Relaxed structures: amorphous C81H19 at 3.156 g/cm³

A learned potential made each cell by melting and quenching, and DFT then relaxed it at 0 K.

A cell of the glass, at a fixed density (C94H22), relaxed in r2SCAN+rVV10:
116
Lattice="8.461 0 0 0 8.461 0 0 0 8.461" pbc="T T T"
C 5.395 0.044 0.065
C 2.933 0.252 0.094
C 6.201 1.276 0.105
H 2.285 3.647 0.065
C 6.14 7.229 0.117
C 3.989 2.457 0.162
C 3.329 3.816 0.249
C 5.885 3.78 0.426
C 7.243 4.453 0.429
C 0.226 4.054 0.476
C 2.007 6.001 0.472
C 8.386 6.564 0.711
C 4.156 8.207 0.847
C 0.798 5.392 0.932
C 0.403 0.473 0.966
C 1.874 0.27 1.164
H 3.982 2.034 1.168
C 4.256 6.692 1.18
C 7.049 6.934 1.275
H 1.889 7.662 1.299
C 6.724 1.453 1.442
C 3.018 6.01 1.515
C 8.306 7.678 1.624
C 8.176 1.685 1.651
C 0.349 3.059 1.667
C 3.321 4.511 1.668
H 4.112 0.292 1.761
H 6.594 0.48 1.904
C 5.787 3.746 1.916
H 2.358 2.156 1.996
C 7.014 4.681 2.049
H 2.218 0.649 2.103
C 0.953 5.045 2.345
C 5.098 5.999 2.326
C 5.976 2.319 2.372
C 6.584 6.089 2.415
C 1.631 2.78 2.47
C 4.644 4.53 2.491
C 2.162 4.139 2.565
C 8.274 4.191 2.703
H 2.57 7.649 2.842
C 4.727 1.777 2.948
C 2.534 6.596 3.018
C 0.144 7.286 3.018
C 8.176 1.668 3.148
C 1.119 6.191 3.172
H 4.7 6.4 3.19
C 4.199 0.547 3.311
C 6.875 2.276 3.538
H 0.62 8.151 3.492
H 2.464 4.333 3.57
C 7.269 6.962 3.614
C 6.477 8.186 3.577
C 5.138 8.074 3.731
C 1.019 2.09 3.768
C 7.234 0.903 3.934
C 4.312 2.587 3.925
C 4.445 3.947 3.87
C 3.011 0.6 4.302
C 1.586 0.832 4.331
H 6.701 3.048 4.258
C 0.061 4.321 4.272
C 3.23 6.518 4.393
C 4.555 7.138 4.637
H 1.203 6.73 4.82
H 5.52 1.395 4.994
C 3.57 1.857 5.031
C 0.668 3.013 4.983
C 3.788 4.27 5.107
C 7.594 6.67 5.073
C 3.288 7.818 5.058
H 1.944 5.164 5.169
C 7.801 5.197 5.219
C 7.768 0.91 5.317
C 2.968 5.44 5.369
C 0.716 0.24 5.503
C 0.522 7.194 5.509
H 5.536 5.576 5.628
C 8.007 2.317 5.724
C 3.103 3.055 5.652
C 5.292 6.62 5.801
C 5.475 1.295 6.049
C 6.595 7.282 6.095
C 1.802 2.954 6.199
H 1.04 4.546 6.201
C 6.716 0.399 6.274
C 4.04 0.99 6.405
C 6.964 3.139 6.414
C 4.304 3.611 6.364
C 0.229 5.123 6.428
C 7.345 4.543 6.503
C 3.506 8.023 6.467
C 5.54 2.719 6.641
C 3.239 5.75 6.835
C 0.712 6.456 6.849
H 1.733 3.756 6.898
C 4.319 6.773 6.939
C 1.224 0.473 6.965
C 1.874 1.816 7.234
C 7.835 2.25 7.171
C 6.949 6.762 7.441
C 2.366 7.973 7.389
H 5.083 0.016 7.524
C 3.961 4.529 7.485
C 2.071 6.479 7.53
C 7.297 0.95 7.558
C 6.731 5.267 7.592
C 3.292 1.502 7.706
C 8.309 7.121 7.819
C 0.061 0.176 7.947
H 0.003 2.631 7.898
H 0.697 3.836 8.013
C 5.296 4.965 8.082
H 1.448 2.173 8.159
C 5.44 2.543 8.172
C 4.944 6.36 8.402

A cell of the glass, at a fixed density (C93H22), relaxed in r2SCAN+rVV10:
115
Lattice="8.4315 0 0 0 8.4315 0 0 0 8.4315" pbc="T T T"
C 0.287 8.118 0.003
C 4.155 0.891 0.065
C 0.061 3.359 0.09
C 0.091 6.565 0.088
C 1.855 1.606 0.198
C 3.863 7.836 0.177
C 6.562 4.983 0.318
C 6.465 0.048 0.439
C 1.633 0.063 0.413
H 4.473 5.501 0.351
C 3.372 3.377 0.618
C 3.25 1.868 0.684
H 5.829 1.967 0.653
C 7.687 0.449 0.759
C 5.407 0.962 0.8
C 1.115 2.689 0.956
H 4.325 3.726 1.012
C 7.564 4.081 0.958
H 5.853 5.15 1.101
C 2.039 5.471 1.187
C 2.169 3.824 1.381
C 0.591 6.053 1.46
C 7.006 2.924 1.61
H 3.413 1.688 1.709
C 7.681 1.529 1.85
H 5.458 6.502 1.846
C 3.46 7.526 1.8
C 1.947 8.156 1.862
H 6.886 7.377 2.022
C 8.09 5.023 2.056
H 3.967 5.472 2.118
C 0.659 1.978 2.247
C 3.093 6.106 2.153
C 5.242 0.841 2.275
C 0.835 7.183 2.394
H 8.391 7.809 2.45
C 6.058 3.201 2.47
H 2.591 1.613 2.551
C 6.233 6.723 2.56
C 1.794 0.952 2.709
H 0.284 4.447 2.7
C 6.643 0.971 2.799
C 2.188 3.595 2.842
C 5.81 4.448 3.047
C 6.95 5.502 2.99
C 4.4 8.138 2.951
C 5.652 2.017 3.094
H 3.933 2.694 3.14
C 1.021 2.971 3.263
H 2.146 5.028 3.52
C 3.476 3.56 3.597
C 2.507 6.049 3.573
C 4.64 4.59 3.689
C 5.621 7.479 3.708
C 1.231 6.726 3.773
H 7.589 3.414 3.943
C 6.702 0.149 4.007
C 2.191 0.627 4.117
H 7.53 7.916 4.071
C 3.609 0.061 4.175
H 0.257 8.366 4.267
C 0.114 3.137 4.394
C 7.488 5.794 4.374
C 5.48 2.044 4.51
H 0.353 1.198 4.646
C 1.192 8.012 4.593
C 0.451 5.721 4.745
C 4.52 5.515 4.812
C 4.328 1.173 4.903
H 5.403 3.044 4.905
C 3.198 6.124 4.891
C 6.731 1.323 5.043
C 2.984 3.172 4.951
C 5.433 6.669 5.017
C 2.876 1.682 5.096
C 0.592 4.281 5.149
C 8.197 1.866 5.201
C 6.681 6.039 5.39
C 3.42 7.51 5.436
H 3.85 3.325 5.591
C 1.981 4.028 5.634
H 4.678 4.863 5.667
H 7.038 7.602 5.842
C 2.46 5.44 5.945
C 1.099 6.226 6.135
C 4.711 7.55 6.121
C 1.114 7.719 6.063
C 4.895 0.628 6.172
H 7.472 3.502 6.211
C 6.298 0.998 6.405
C 8.088 4.344 6.376
C 2.677 1.166 6.49
C 2.459 8.088 6.516
C 0.247 1.549 6.74
C 7.024 5.418 6.687
C 7.055 8.191 6.736
C 0.077 0.038 6.947
C 1.852 3.431 7.003
C 4.034 1.375 7.105
C 4.286 2.868 7.113
C 1.638 1.94 7.157
C 6.532 2.236 7.245
C 5.545 3.267 7.25
C 3.243 5.253 7.298
C 0.655 4.235 7.494
C 5.838 4.69 7.471
C 3.182 3.766 7.608
C 0.953 5.766 7.587
C 4.894 7.096 7.586
C 7.795 2.296 7.685
C 4.625 5.63 7.718
C 6.345 7.441 7.867
C 2.565 7.581 8.001
C 7.166 6.199 8.069
C 2.278 6.009 8.185

A cell of the glass, at a fixed density (C94H22), relaxed in r2SCAN+rVV10:
116
Lattice="8.461 0 0 0 8.461 0 0 0 8.461" pbc="T T T"
C 6.161 8.332 0.115
C 8.455 0.497 0.324
H 5.986 3.528 0.274
C 3.957 1.244 0.597
C 1.763 2.751 0.618
C 2.643 0.316 0.702
C 0.304 2.854 0.653
C 7.329 5.133 0.732
C 7.532 7.785 0.656
H 6.516 2.475 0.777
C 5.176 0.345 1.1
C 4.838 6.146 1.144
C 8.291 1.637 1.342
H 3.865 4.242 1.323
C 8.251 4.089 1.518
C 2.224 5.573 1.452
C 3.011 7.818 1.531
C 3.785 2.149 1.75
C 6.904 2.14 1.709
C 2.61 2.815 1.717
C 4.467 7.558 1.672
H 5.287 3.734 1.755
C 3.7 5.202 1.755
C 6.244 5.592 1.763
H 1 7.198 1.991
C 2.074 6.886 2.117
C 7.818 7.508 2.069
C 5.889 1.192 2.2
C 1.047 4.628 2.227
H 1.47 0.807 2.324
C 5.933 4.277 2.432
C 7.179 3.459 2.532
C 0.533 1.304 2.571
C 6.955 6.513 2.749
C 1.934 3.513 2.789
C 4.696 1.773 2.868
C 8.074 0.189 3.018
C 4.61 7.601 3.137
C 6.607 0.476 3.261
C 3.879 5.074 3.267
C 4.052 0.522 3.453
C 1.079 2.451 3.462
C 6.03 7.554 3.499
C 0.567 5.063 3.619
C 2.363 6.769 3.56
C 5.075 4.305 3.673
C 3.802 6.509 3.796
C 2.688 4.372 3.88
C 4.904 2.779 4.009
C 7.779 5.835 3.95
H 2.138 7.693 4.02
H 1.758 1.92 4.092
C 7.388 3.467 4.145
C 0.394 3.436 4.328
C 1.752 5.611 4.253
C 8.442 8.277 4.369
C 6.558 1.2 4.577
H 1.025 8.226 4.563
H 2.309 0.69 4.686
C 3.392 0.769 4.725
C 6.297 2.587 4.71
C 7.137 4.789 4.833
C 3.747 2.281 4.947
C 7.785 7.062 4.863
C 6.311 7.265 4.88
C 5.682 4.899 4.985
H 5.712 0.836 5.119
C 2.824 3.509 5.121
C 7.838 0.875 5.223
H 8.449 1.749 5.282
C 4.046 6.615 5.261
C 5.462 6.269 5.493
C 1.281 3.492 5.596
H 6.164 8.063 5.55
C 3.893 8.062 5.749
C 1.714 5.868 5.764
H 4.245 2.193 5.866
H 4.863 8.423 6.032
H 1.804 0.507 6.192
C 5.151 4.135 6.169
C 3.644 4.168 6.207
C 3.191 5.683 6.185
C 6.074 2.934 6.264
C 0.933 4.758 6.315
C 7.846 4.844 6.286
C 8.102 7.247 6.3
C 7.675 0.271 6.532
H 1.475 1.619 6.579
C 1.079 7.032 6.604
C 1.186 2.602 6.781
C 5.886 6.209 6.947
C 7.294 3.598 7.049
C 1.855 8.233 6.955
H 3.507 1.344 7.063
C 5.556 1.849 7.119
C 7.395 6.216 7.054
C 3.261 7.797 7.083
C 5.491 4.913 7.417
C 6.463 0.824 7.502
C 3.505 3.353 7.519
C 3.351 6.317 7.526
C 7.913 1.172 7.618
C 8.337 2.608 7.566
C 4.165 1.952 7.668
C 1.445 4.612 7.738
C 2.097 3.24 7.78
H 3.818 8.325 7.804
C 4.729 5.987 8.06
C 1.013 6.771 8.146
H 5.707 7.517 8.091
C 6.541 4.257 8.189
H 3.907 3.966 8.299
H 0.565 4.537 8.315
C 2.095 5.792 8.396
C 1.38 8.388 8.406
C 7.961 6.406 8.452

A cell of the glass, at a fixed density (C94H22), relaxed in r2SCAN+rVV10:
116
Lattice="8.461 0 0 0 8.461 0 0 0 8.461" pbc="T T T"
C 6.88 8.207 0.042
H 8.029 4.891 0.237
C 6.961 4.882 0.258
C 3.682 1.445 0.364
C 5.466 3.099 0.391
C 2.006 1.754 0.561
C 6.648 0.945 0.676
C 3.864 0.024 0.9
C 6.478 6.138 0.866
H 2.883 8.1 0.975
C 7.974 1.501 1.102
C 0.255 7.499 1.125
C 4.318 2.666 1.229
C 3.921 5.407 1.201
C 1.542 6.761 1.248
H 1.106 3.528 1.33
C 6.524 3.755 1.298
C 2.077 3.038 1.395
C 3.353 3.889 1.449
C 5.336 5.745 1.746
C 7.525 6.781 1.786
C 0.307 0.435 1.868
C 1.673 0.988 1.882
H 0.079 4.971 1.934
C 5.959 0.513 2.015
H 2.255 0.137 2.09
C 7.374 2.62 2.077
C 4.564 8.283 2.172
C 5.897 4.586 2.477
C 3.381 5.927 2.544
C 1.978 6.455 2.467
H 1.432 4.402 2.625
C 8.125 5.697 2.63
C 4.782 6.842 2.643
C 6.864 7.895 2.609
C 4.711 2.479 2.743
C 2.14 2.113 2.758
C 6.022 1.782 2.853
C 3.373 4.421 2.93
C 8.077 0.092 3.157
C 4.77 3.93 3.291
H 2.853 8.163 3.333
C 3.772 0.264 3.38
C 3.571 1.754 3.446
C 8.185 2.761 3.437
C 7.039 5.059 3.417
C 1.936 4.158 3.538
C 0.83 6.264 3.462
C 5.937 7.295 3.597
C 1.294 2.788 3.766
C 7.844 1.347 4.012
C 0.18 7.479 4.123
C 6.399 1.341 4.301
C 7.544 3.934 4.309
C 6.504 6.159 4.309
H 1.875 0.128 4.435
C 1.335 5.157 4.421
C 5.063 4.238 4.748
C 5.815 8.433 4.669
C 4.301 0.151 4.817
H 4.489 6.244 4.809
H 2.718 6.602 4.783
H 3.156 3.357 4.996
C 0.974 8.355 4.973
C 3.799 1.554 5.068
C 6.336 3.575 5.127
C 5.345 5.663 5.107
C 7.583 6.863 5.058
C 0.188 1.137 5.199
C 0.18 4.553 5.231
C 1.248 2.266 5.279
C 2.201 5.876 5.388
C 6.178 2.219 5.581
C 3.835 3.943 5.562
C 6.806 7.946 5.836
C 2.496 1.58 5.853
C 8.293 5.888 5.91
C 3.726 7.96 6.05
C 4.798 2.005 6.143
H 3.592 6.92 6.059
C 0.799 3.484 6.208
C 3.058 4.963 6.256
C 7.728 0.681 6.373
H 6.672 4.123 6.352
C 1.164 6.438 6.358
C 1.264 7.954 6.372
C 2.522 0.207 6.521
C 5.47 5.84 6.604
H 2.648 2.195 6.705
C 4.319 3.223 6.712
H 7.686 5.689 6.76
C 7.072 1.946 6.857
C 5.894 7.275 6.873
C 1.905 4.315 7.046
C 4.703 8.163 7.113
C 0.319 0.255 7.341
C 8.379 2.758 7.298
H 3.501 2.971 7.348
C 4.147 5.392 7.3
C 4.811 1.18 7.439
C 6.268 4.724 7.356
H 2.66 0.418 7.557
C 1.397 5.635 7.591
C 5.025 4.04 7.69
H 8.064 6.811 7.727
H 2.219 3.709 7.877
H 8.096 3.496 8.01
H 2.172 7.47 7.972
C 6.034 1.832 8.082
H 0.5 5.482 8.126
C 0.6 1.631 8.191
C 8.191 7.734 8.238
C 2.245 6.52 8.446
C 5.949 7.204 8.424
C 4.477 7.516 8.439
C 3.692 6.213 8.452

A cell of the glass, at a fixed density (C94H22), relaxed in r2SCAN+rVV10:
116
Lattice="8.461 0 0 0 8.461 0 0 0 8.461" pbc="T T T"
H 6.154 2.306 0.049
C 0.433 3.692 0.065
C 1.461 1.373 0.227
C 6.662 4.741 0.155
C 5.287 5.224 0.329
C 5.218 0.453 0.481
C 2.817 5.845 0.452
C 1.4 6.175 0.59
C 3.837 0.943 0.708
C 7.572 0.873 0.841
C 6.22 1.543 0.804
C 4.27 3.998 0.762
C 7.212 7.838 0.998
H 6.946 4.232 1.078
H 3.584 7.666 1.095
C 2.908 4.523 1.233
C 1.978 3.35 1.291
C 5.758 7.746 1.306
C 5.136 6.341 1.358
C 3.677 6.647 1.424
C 0.501 3.624 1.591
C 1.337 1.104 1.728
C 3.661 1.754 1.886
C 1.007 6.944 1.855
C 4.573 2.95 1.951
C 8.345 1.222 2.067
C 5.885 2.238 2.106
H 0.374 4.57 2.073
H 2.777 8.185 2.125
C 2.298 2.188 2.174
C 7.973 7.289 2.17
H 7.656 5.289 2.338
H 5.621 8.02 2.339
C 1.746 8.256 2.287
C 8.285 2.632 2.516
C 2.634 5.011 2.606
H 4.018 1.192 2.736
C 6.916 3.016 2.732
C 5.696 5.889 2.673
C 7.207 6.141 2.808
C 3.165 6.339 2.782
C 1.68 6.097 2.877
C 7.884 0.088 3.021
H 4.089 0.021 3.308
C 4.264 3.57 3.326
C 5.9 1.396 3.389
C 2.094 2.729 3.524
C 5.309 4.631 3.507
C 6.571 0.265 3.589
C 6.591 3.938 3.632
C 2.87 4.013 3.56
C 0.624 2.735 3.779
C 1.565 8.207 3.801
C 5.075 6.014 4.06
C 3.74 6.679 4.134
C 0.275 0.214 4.216
C 7.391 5.975 4.321
C 1.447 6.589 4.26
C 3.826 8.195 4.315
C 7.593 4.544 4.364
C 4.161 2.581 4.509
H 2.834 4.46 4.543
C 2.766 2.023 4.637
C 0.325 3.924 4.587
C 2.548 0.44 4.665
C 0.281 1.607 4.662
C 5.249 1.675 4.699
H 7.711 1.835 4.794
C 6.143 8.043 4.861
C 0.103 6.493 4.983
C 6.089 6.529 4.957
C 2.652 6.262 5.054
C 4.86 0.276 5.169
H 4.183 3.244 5.318
C 8.374 7.87 5.439
C 1.242 3.911 5.611
H 6.435 4.207 5.617
C 6.112 2.184 5.846
C 1.993 2.668 5.895
H 4.079 4.465 5.894
H 0.202 5.863 5.863
C 0.971 1.639 6.002
C 7.072 8.366 5.956
C 1.931 0.395 6.086
C 7.046 1.353 6.325
C 2.621 5.719 6.326
C 5.979 3.572 6.379
C 6 6.279 6.486
C 0.952 7.846 6.481
C 4.435 0.474 6.592
C 1.848 4.611 6.609
H 6.842 5.612 6.619
H 1.388 6.881 6.559
C 4.69 4.215 6.746
H 4.7 1.523 6.76
C 3.034 0.476 6.992
C 8.258 1.805 7.014
C 6.488 7.566 7.108
C 2.499 3.333 7.275
C 4.871 5.575 7.344
H 3.325 7.173 7.435
C 6.84 3.756 7.518
C 3.433 6.096 7.478
C 7.987 3.132 7.588
C 5.263 8.253 7.618
H 4.313 2.407 7.795
C 3.936 3.415 7.756
C 0.338 7.991 7.793
H 4.667 7.429 7.905
C 7.545 7.217 8.145
C 0.128 0.923 8.166
C 2.784 0.8 8.283
C 7.713 5.76 8.326
C 1.66 2.876 8.414
C 0.505 5.26 8.424
H 1.133 7.607 8.444

A cell of the glass, at a fixed density (C94H22), relaxed in r2SCAN+rVV10:
116
Lattice="8.461 0 0 0 8.461 0 0 0 8.461" pbc="T T T"
C 5.002 0.487 0.072
H 5.209 4.943 0.178
C 5.647 7.639 0.437
H 0.093 1.458 0.923
C 1.507 5.832 0.936
H 6.577 3.273 0.988
C 2.566 4.728 1.006
C 4.544 6.816 0.969
C 2.322 2.367 1.142
C 3.844 2.505 1.143
C 0.389 3.851 1.132
C 3.355 7.704 1.091
C 7.396 5.819 1.323
C 0.509 7.864 1.259
H 6.846 0.596 1.358
C 4.679 1.294 1.35
H 2.373 0.48 1.487
H 8.133 3.147 1.513
C 1.756 3.612 1.633
C 1.94 7.085 1.622
C 6.502 8.065 1.608
C 0.454 0.844 1.714
C 0.213 5.19 1.667
C 4.814 5.758 1.744
H 5.595 1.705 1.763
C 1.835 1.25 1.95
C 7.696 7.238 1.878
C 3.67 4.879 2.062
C 4.177 0.176 2.192
C 4.318 3.482 2.203
C 6.242 5.143 2.152
C 5.797 3.703 2.361
C 8.096 1.205 2.84
C 5.544 8.255 2.772
H 7.769 2.218 2.952
H 5.183 6.385 3.037
C 2.118 6.599 3.112
C 1.871 3.858 3.173
C 0.056 5.229 3.17
C 2.693 5.165 3.156
H 5.819 0.717 3.27
C 3.437 0.359 3.439
C 2.249 1.248 3.39
C 7.993 7.365 3.375
C 3.945 2.883 3.481
C 7.021 5.329 3.503
C 6.075 3.289 3.684
C 0.706 6.476 3.676
C 5.497 7.141 3.724
C 7.968 0.298 3.79
H 0.002 3.227 3.798
C 2.578 2.708 3.854
C 0.61 4.108 3.887
C 6.869 6.656 4.124
C 3.02 7.512 4.066
H 4.123 0.74 4.172
H 4.867 4.88 4.177
C 4.977 2.583 4.254
H 3.13 5.141 4.292
C 6.644 4.27 4.386
C 1.482 0.661 4.567
H 0.834 6.416 4.739
C 4.349 6.917 4.662
C 4.246 5.453 4.831
H 6.373 0.744 5.049
C 7.442 0.616 5.121
C 2.104 8.051 5.098
C 0.966 1.749 5.345
C 2.229 2.625 5.341
C 0.703 4.456 5.348
C 8.083 1.919 5.475
C 4.713 2.206 5.576
C 7.207 6.602 5.595
H 5.418 8.339 5.738
C 6.849 4.307 5.803
H 0.409 7.778 5.82
C 1.623 3.764 6.035
H 1.764 5.802 6.045
C 4.848 7.456 5.994
C 7.831 7.881 6.01
H 3.706 0.475 6.09
C 3.434 2.07 6.066
H 3.974 3.866 6.072
C 8.029 5.251 6.054
C 7.19 2.878 6.226
C 4.248 4.888 6.17
C 5.804 2.243 6.49
C 5.959 6.526 6.492
C 2.306 7.692 6.546
C 5.712 5.017 6.609
C 3.71 8.072 6.745
C 2.13 6.259 6.934
C 3.4 5.482 7.272
C 1.414 0.002 7.485
C 3.303 1.863 7.525
C 1.738 3.652 7.508
C 7.602 7.94 7.506
C 1.07 1.295 7.618
C 7.771 3.031 7.643
C 8.358 5.339 7.567
C 5.877 1.273 7.694
C 7.215 0.83 7.824
C 5.478 2.691 7.84
C 6.508 7.006 7.821
C 8.189 1.682 7.872
H 4.027 6.134 7.867
C 3.687 0.297 8.039
C 2.01 2.265 8.005
C 6.083 4.775 8.047
C 1.021 6.226 7.984
C 0.36 3.989 8.051
C 3.027 4.295 8.103
C 4.072 2.957 8.215
C 0.475 7.622 8.185
C 7.117 5.766 8.337
C 6.55 3.443 8.364
